Relaxed structures from a DFT study of interstitial H near the interface of amorphous Al2O3 on amorphous InGaZnO4

They can include metastable forms and reference structures, such as a clean host or a free molecule. Learned potentials proposed many of the starting structures, and made any amorphous part.

A periodic cell (Al104Ga40HIn40O316Zn40, charge -1), relaxed in HSE06:
541
Lattice="11 11 0 -11 11 0 0 0 25.6374" pbc="T T T"
O -3.422 9.451 0.221
O 7.576 9.456 0.205
O 0.263 9.896 0.228
O 0.265 20.895 0.201
Ga -2.695 3.762 0.297
Ga -2.702 14.743 0.297
In 2.575 3.946 0.471
In 2.576 14.935 0.476
O -5.319 7.188 0.625
O 5.694 7.185 0.625
Zn -4.082 11.22 0.645
Zn 6.916 11.222 0.646
Zn -7.449 11.542 0.66
Zn 3.538 11.531 0.67
In -1.593 20.063 1.031
O -2.03 5.331 1.084
In -7.437 7.507 1.056
In 3.572 7.511 1.057
O 1.391 7.699 1.086
In -1.594 9.054 1.06
Ga -5.317 16.302 1.059
O -2.03 16.321 1.066
Ga 5.672 16.299 1.052
In -0.054 17.12 1.146
O 1.38 18.7 1.105
In -0.05 6.129 1.159
O -5.155 14.218 1.161
O 5.813 14.209 1.157
O 3.832 5.391 1.265
O 3.82 16.387 1.266
O -1.919 2.674 1.588
Zn -0.012 2.866 1.601
O -7.661 9.797 1.559
O 3.321 9.798 1.584
O -7.929 13.206 1.617
O 3.035 13.199 1.63
O -1.921 13.681 1.608
Zn -0.012 13.869 1.618
O 0.388 0.937 1.694
O 0.379 11.939 1.729
Zn -9.54 9.646 1.8
Zn 1.444 9.604 1.837
O 0.932 4.449 2.141
O 0.905 15.463 2.186
O -5.194 11.277 2.305
O 5.794 11.273 2.301
O -1.329 7.525 2.533
O -2.2 10.554 2.474
O 8.799 10.55 2.455
O -1.348 18.523 2.507
Ga -5.179 13.098 2.556
Ga 5.799 13.093 2.552
O -4.654 5.552 2.829
O -4.622 16.562 2.846
Zn -2.568 16.791 2.921
Zn -2.58 5.818 2.95
O -6.737 7.692 3.066
O 4.291 7.694 3.063
Ga -0.632 11.261 3.093
Ga 10.365 11.277 3.055
In -6.737 9.87 3.445
Ga -8.147 13.013 3.415
Ga 2.826 13.008 3.429
Zn -2.154 2.85 3.499
O 0.399 9.692 3.513
In 4.262 9.869 3.461
Zn -2.142 13.849 3.52
O 0.409 20.713 3.467
O 1.101 6.716 3.606
O 1.06 17.707 3.703
O -3.822 13.028 3.796
O 7.158 13.032 3.791
Ga 1.38 4.863 3.91
O 4.585 13.643 3.865
O -6.387 13.65 3.868
Zn 4.973 15.654 3.943
Ga -0.255 18.97 3.934
Ga -0.235 7.916 3.994
Zn -5.994 15.661 3.975
Ga 1.341 15.865 3.969
In -3.63 10.893 4.118
In 7.376 10.902 4.116
O -8.098 11.332 4.091
O 2.889 11.336 4.12
O -1.737 4.542 4.24
O 1.649 2.987 4.33
Zn 2.882 7.107 4.268
In -5.022 7.31 4.267
In 5.999 7.323 4.288
O -1.705 15.549 4.258
Zn 2.871 18.111 4.287
O -0.881 1.454 4.43
O -4.985 9.373 4.389
O 6.028 9.379 4.385
O 1.63 13.999 4.368
O 3.232 5.175 4.549
O -0.887 12.436 4.484
O 3.2 16.171 4.561
O -3.144 6.868 4.936
Zn -9.4 10.191 5.021
Zn 1.608 10.168 5.045
O -3.118 17.911 5.002
O -8.043 8.833 5.128
O 2.974 8.822 5.123
O -2.252 10.044 5.478
O 8.75 10.097 5.49
Ga -5.323 13.401 5.508
Ga 5.68 13.396 5.495
O -4.821 15.195 5.518
O 6.14 15.195 5.485
Zn 0.093 3.022 5.647
O 0.833 4.927 5.737
Zn 0.126 13.948 5.682
O -0.386 19.117 5.724
O -0.386 7.986 5.787
In -2.797 4.945 5.948
O -4.45 11.867 5.922
O 6.526 11.855 5.916
O 0.853 15.918 5.897
In -2.764 16.021 5.948
O -5.976 6.861 6.125
O 5.053 6.853 6.134
In 2.736 4.059 6.367
In 9.752 11.613 6.447
In 2.78 15.037 6.379
In -2.41 8.197 6.509
In -1.245 11.519 6.477
In -2.355 19.255 6.548
O -6.887 13.347 6.578
O 4.127 13.329 6.59
O 0.792 10.716 6.729
O -10.2 10.77 6.702
Zn 0.276 17.565 6.72
O -1.433 2.691 6.87
Zn 0.185 6.377 6.908
In -7.137 8.341 6.939
In 3.836 8.291 6.95
O -1.271 13.586 7.032
Zn 2.742 11.944 7.137
Zn -8.313 11.997 7.112
O 1.435 2.566 7.166
O 1.484 13.529 7.193
O -6.885 10.435 7.306
O 4.13 10.397 7.306
Zn -5.397 5.423 7.376
O -1.814 6.331 7.353
Zn -5.378 16.409 7.387
O -1.616 17.335 7.364
O 1.747 7.71 7.638
O 1.714 18.747 7.626
In -4.662 10.844 7.672
In 6.37 10.833 7.671
O -3.676 4.415 7.776
O -3.983 8.843 7.795
O 7.065 8.833 7.806
O -3.572 15.45 7.778
Ga 0.815 9.296 7.936
Ga 0.822 20.369 7.925
O 3.97 4.518 7.989
O 3.977 15.506 8.005
O -2.571 11.421 8.138
O 8.45 11.449 8.124
H 0.385 5.141 8.21
In -2.914 13.563 8.488
In 8.085 13.568 8.479
Ga -6.593 13.759 8.55
O -4.921 12.91 8.63
Ga 4.427 13.732 8.56
O -0.853 9.072 8.715
O 6.08 12.875 8.658
O -0.859 20.12 8.669
In 0.261 3.376 8.797
In 0.244 14.026 8.822
Zn -2.585 5.537 9.014
O 4.199 8.332 9.044
O -6.844 8.377 9.041
Zn -2.45 16.535 9.005
O -7.666 12.235 9.116
O 3.335 12.194 9.135
Ga 3.879 10.229 9.197
Ga -7.161 10.282 9.203
O 5.933 6.125 9.286
O -5.09 6.159 9.281
O 1.977 9.8 9.362
O -9.066 9.896 9.361
O -0.094 1.347 9.515
Zn 2.255 7.588 9.591
In -4.724 8.188 9.649
In 6.298 8.16 9.641
O -0.045 12.126 9.611
O -1.575 14.799 9.617
Zn 2.254 18.645 9.586
O -1.698 3.829 9.654
O -5.339 10.422 9.798
O 5.694 10.382 9.785
In 9.438 10.986 9.947
In -1.628 10.901 9.961
O 1.681 14.921 9.998
O 1.785 3.872 10.119
Zn -9.399 11.731 10.053
Ga -1.003 7.904 10.205
Zn 1.665 11.526 10.171
O -2.655 18.081 10.228
Ga -1.008 18.953 10.155
O -2.682 7.09 10.255
Ga 4.736 5.305 10.399
O -6.408 14.447 10.383
O 4.531 14.463 10.369
Ga 4.706 16.32 10.376
O 0.497 17.973 10.406
O 0.526 6.985 10.506
Zn -4.873 12.281 10.547
Zn 6.155 12.221 10.56
O -2.913 12.483 10.583
O 8.089 12.457 10.615
O 3.248 6.436 10.793
O 3.218 17.454 10.769
Ga 2.877 14.04 11.171
Ga 2.965 2.998 11.258
O -1.229 20.425 11.311
O -1.258 9.392 11.351
In 1.301 5.342 11.629
In 1.234 16.367 11.585
In -1.812 2.873 11.663
O -8.792 12.402 11.742
O 2.186 12.448 11.741
In -1.814 13.833 11.706
O -7.615 9.369 11.879
O 3.383 9.377 11.887
O -5.556 5.954 12.036
O 5.48 5.96 12.049
Zn -3.446 6.276 11.981
Ga -6.775 7.538 12
Ga 4.24 7.543 12.004
O -5.105 8.509 11.959
O 5.898 8.513 11.966
Zn -3.429 17.279 11.975
O -0.078 3.77 12.18
O 5.267 12.23 12.25
O -0.062 14.731 12.169
O -5.737 12.246 12.251
O -2.882 4.52 12.42
Zn 4.996 10.349 12.436
Zn -6.004 10.355 12.405
O -2.857 15.519 12.407
O 2.853 15.283 12.496
O 2.917 4.248 12.572
O -0.838 1.173 12.822
O -0.84 12.157 12.844
Ga 0.987 1.302 13.103
Ga -1.201 8.929 13.137
Ga 0.984 12.309 13.115
Ga -1.193 19.951 13.097
O -2.702 7.753 13.239
O -2.688 18.769 13.204
Ga -8.715 9.133 13.357
Ga 2.285 9.119 13.364
Zn 4.356 15.912 13.444
O 0.552 19.278 13.439
Zn 4.402 4.937 13.473
O 3.285 7.357 13.539
O 0.553 8.273 13.471
O 3.269 18.356 13.533
O 0.675 5.584 13.707
Ga -5.043 13.052 13.714
Ga 5.945 13.05 13.71
O 0.619 16.601 13.661
Ga -4.313 8.447 13.77
Ga 6.701 8.447 13.767
O -3.192 13.198 13.813
O 7.791 13.202 13.845
Al 0.008 3.999 13.926
O 1.541 10.772 13.949
Al 0.011 14.998 13.917
O -9.471 10.769 13.958
O -5.093 14.853 14.041
O 5.872 14.852 14.031
Al -3.234 4.062 14.08
O -4.752 10.197 14.079
O 6.259 10.195 14.086
Al -3.22 15.07 14.074
O 1.026 2.632 14.352
O 1.035 13.642 14.355
O -1.503 9.929 14.625
O 9.497 9.941 14.589
Al 0.67 6.971 14.692
Al 0.663 17.976 14.663
In -1.69 12.054 14.812
In 9.314 12.068 14.796
O -1.509 14.875 14.849
O -1.514 3.883 14.856
O -3.511 16.59 15.05
O -3.526 5.577 15.059
O -7.895 9.232 15.128
O 3.116 9.237 15.128
O -5.25 7.614 15.227
O 5.764 7.619 15.228
Al -7.346 7.511 15.341
Al 3.667 7.517 15.35
O 4.157 5.711 15.381
O -5.673 12.459 15.389
O 5.322 12.453 15.389
O 4.142 16.704 15.367
O -0.785 7.226 15.634
O -0.788 18.233 15.611
Al -9.049 10.443 15.696
Al 1.958 10.445 15.69
Al -4.812 10.934 15.682
Al 6.199 10.939 15.684
Al -5.159 5.682 15.841
O 2.001 6.778 15.787
Al -5.143 16.691 15.847
O 1.985 17.766 15.764
O 3.086 3.414 15.872
O 3.083 14.413 15.872
Al -1.161 19.973 16.043
Al 1.403 2.545 16.117
Al 2.496 5.063 16.137
Al -2.352 6.482 16.073
Al -1.158 8.964 16.087
Al 1.404 13.545 16.121
Al 2.492 16.062 16.138
Al -2.346 17.489 16.077
O -3.173 11.303 16.233
O 7.84 11.3 16.235
O -8.756 12.016 16.323
O 2.244 12.016 16.324
O -0.466 1.886 16.42
O 0.714 4.274 16.392
O -2.801 8.236 16.382
O 8.208 8.248 16.376
O 0.477 9.662 16.394
O -0.462 12.884 16.421
Al -6.393 13.764 16.437
Al 4.604 13.757 16.434
O 0.711 15.274 16.384
O 0.461 20.667 16.397
Al -1.15 3.58 16.683
Al -1.143 14.581 16.68
O -5.464 9.755 16.803
O 5.544 9.76 16.804
O -5.235 15.1 16.794
O 5.756 15.094 16.791
Al -4.485 8.215 16.936
Al 6.526 8.226 16.937
O -2.076 5.134 17.215
O -2.912 13.793 17.229
O 8.083 13.796 17.234
O -2.069 16.134 17.21
O -7.029 7.679 17.301
O 3.984 7.685 17.305
O -4.35 6.392 17.372
O -4.33 17.401 17.369
Al -3.707 4.302 17.631
Al -3.698 15.298 17.632
O -8.277 10.168 17.694
O 2.732 10.171 17.699
Al -3.09 12.146 17.781
Al 7.915 12.147 17.782
O 2.602 5.231 17.901
Al -6.807 9.324 17.851
Al 4.204 9.329 17.854
O -6.699 12.926 17.943
O 4.301 12.925 17.944
O 2.597 16.231 17.901
O 1.536 2.545 18.116
Al 0.989 9.579 18.104
O 1.536 13.545 18.115
Al 0.976 20.578 18.109
Al -8.366 12.054 18.164
Al 2.638 12.054 18.165
Al 2.759 6.898 18.349
Al 2.756 17.896 18.356
O -0.71 3.487 18.53
Al 1.127 4.328 18.498
O -0.708 14.487 18.529
Al 1.127 15.326 18.506
O 1.385 7.949 18.58
O -0.812 9.081 18.557
O 1.384 18.947 18.578
O -0.804 20.083 18.592
Al -0.102 1.795 18.716
O -4.264 8.493 18.718
O 6.746 8.499 18.719
O -4.505 11.534 18.653
O 6.498 11.536 18.656
Al -0.103 12.793 18.712
O 0.097 5.753 18.847
O -1.664 11.804 18.756
O 9.338 11.807 18.762
O -10.134 11.193 18.867
O 0.863 11.19 18.863
O 0.099 16.752 18.851
Al -3.799 6.779 19.148
Al -3.793 17.784 19.148
Al -1.543 5.042 19.215
Al -1.539 16.04 19.219
O -3.543 4.734 19.336
O -2.065 6.828 19.343
Al -0.308 7.427 19.272
O -3.536 15.731 19.336
O -2.061 17.825 19.346
Al -0.306 18.428 19.279
Al -5.878 12.499 19.48
Al 5.123 12.5 19.481
O -6.446 9.35 19.633
O 4.56 9.352 19.635
Al -1.511 10.292 19.655
Al 9.489 10.299 19.667
Al -4.615 9.964 19.793
Al 6.388 9.967 19.797
O -7.65 11.87 19.894
O 3.349 11.872 19.896
O 3.475 6.764 19.962
O 3.471 17.762 19.967
O 1.839 4.273 20.304
O 1.838 15.271 20.309
O -5.046 6.387 20.358
O 5.957 6.386 20.351
O 0.44 1.897 20.496
O -3.001 10.167 20.502
O 7.998 10.177 20.512
O 0.438 12.895 20.492
O -5.013 13.798 20.453
O 5.987 13.797 20.457
Al -6.145 7.765 20.749
Al 4.858 7.765 20.747
Al -10.031 11.183 20.748
Al 0.968 11.181 20.744
Al -4.848 15.62 20.781
Al 6.151 15.619 20.784
O -1.23 4.707 20.943
O -8.939 9.745 20.853
O 2.061 9.746 20.851
O -5.419 11.349 20.885
O 5.578 11.349 20.888
O -1.223 15.7 20.945
Al 2.94 5.469 21.023
O 0.112 7.458 20.995
Al -7.248 10.451 20.953
Al 3.752 10.451 20.954
Al 2.94 16.466 21.03
O 0.116 18.451 21.001
O -0.563 10.353 21.094
O -0.564 21.362 21.104
Al 1.305 3.033 21.444
Al 1.304 14.027 21.446
O -4.793 8.785 21.454
O 6.212 8.781 21.454
O 4.366 4.564 21.614
O 4.365 15.559 21.617
Al 0.068 5.771 21.804
Al 1.665 8.159 21.766
Al -4.4 12.662 21.811
Al 6.6 12.66 21.814
Al 0.073 16.764 21.809
Al 1.666 19.157 21.769
O -7.375 8.273 22.006
O 3.627 8.274 22.002
O 1.842 6.284 22.145
Al -3.404 9.618 22.129
Al 7.595 9.62 22.136
O -2.738 13.341 22.241
O 8.259 13.344 22.244
O 1.844 17.279 22.153
O -3.818 4.849 22.301
O -3.816 15.848 22.297
Al -2.132 4.201 22.385
Al -2.13 15.197 22.386
O 2.679 13.449 22.482
O -8.318 13.456 22.479
O 0.453 3.993 22.626
O -9.998 11.43 22.558
O 0.997 11.429 22.552
O 0.457 14.984 22.634
O -7.133 10.943 22.751
O 3.862 10.94 22.754
Al -0.399 10.22 22.879
Al -6.861 14.361 22.895
Al 4.135 14.355 22.896
Al -0.397 21.222 22.883
O -1.948 9.066 22.989
O 9.053 9.066 22.993
O -4 11.105 23.004
O 6.995 11.105 23.007
O -1.211 5.934 23.081
O -5.394 13.393 23.115
O 5.602 13.387 23.118
O -1.21 16.928 23.081
O 0.753 8.828 23.268
Al -8.532 11.86 23.3
Al 2.46 11.854 23.304
O 0.752 19.825 23.266
O -5.967 6.451 23.58
O 5.036 6.454 23.576
Al -6.851 7.916 23.628
Al 4.151 7.919 23.623
Al -4.425 5.755 23.704
Al -5.647 10.837 23.717
Al 5.349 10.838 23.719
Al -4.424 16.753 23.7
Al -1.719 7.452 23.758
Al -1.717 18.448 23.75
Al -2.303 12.714 23.856
Al 8.694 12.723 23.861
O -1.689 3.543 24.189
O -3.419 7.154 24.184
O -5.633 9.132 24.234
O 5.37 9.131 24.23
O -1.017 11.518 24.177
O 9.981 11.525 24.174
O -1.688 14.535 24.187
O -3.416 18.151 24.179
Al 0.098 3.931 24.313
Al 0.097 14.914 24.319
O -6.944 14.471 24.662
O 4.05 14.467 24.662
O 2.837 8.055 24.751
O 2.828 19.041 24.753
Al 1.041 8.382 25.001
O -8.852 11.534 24.957
O 2.137 11.532 24.962
Al -5.288 13.646 25.008
Al 5.706 13.636 25.01
Al 1.039 19.375 24.998
O -4.314 4.609 25.097
O -4.314 15.605 25.088
O 0.99 5.131 25.208
O -0.742 7.654 25.225
Al -4.445 8.213 25.181
Al 6.557 8.211 25.174
O -5.801 11.81 25.205
O 5.186 11.805 25.21
O -3.497 12.956 25.167
O 7.494 12.956 25.166
O 0.992 16.111 25.219
O -0.738 18.645 25.219
O 0.573 2.562 25.307
O 0.561 13.552 25.328
Al 0.434 0.733 25.469
Al 0.429 11.723 25.495
